Relaxed crystal structures

CrFe2Ni (P4/mmm), relaxed in r2SCAN:
{"group": "P4/mmm", "cell": {"a": 3.559, "c": 3.679}, "sites": [["Cr", "1a", 0, 0, 0], ["Ni", "1c", 0.5, 0.5, 0], ["Fe", "2e", 0, 0.5, 0.5]]}

Cr2Fe3NiPt2 (Fmmm), relaxed in r2SCAN:
{"group": "Fmmm", "cell": {"a": 7.446, "b": 7.404, "c": 7.559}, "sites": [["Ni", "4a", 0, 0, 0], ["Fe", "4b", 0, 0, 0.5], ["Cr", "8c", 0, 0.25, 0.25], ["Pt", "8d", 0.25, 0, 0.25], ["Fe", "8e", 0.25, 0.25, 0]]}

Cr2Fe3NiPt2 (Pm), relaxed in r2SCAN:
{"group": "Pm", "cell": {"a": 5.303, "b": 4.298, "c": 5.3, "beta": 120.65}, "sites": [["Pt", "1a", 0.3333, 0, 0.6667], ["Ni", "1a", 0.8308, 0, 0.6711], ["Fe", "1a", 0.3224, 0, 0.1661], ["Cr", "1a", 0.8311, 0, 0.1639], ["Pt", "1b", 0.664, 0.5, 0.3339], ["Fe", "1b", 0.1647, 0.5, 0.3232], ["Fe", "1b", 0.6738, 0.5, 0.8288], ["Cr", "1b", 0.1575, 0.5, 0.8281]]}
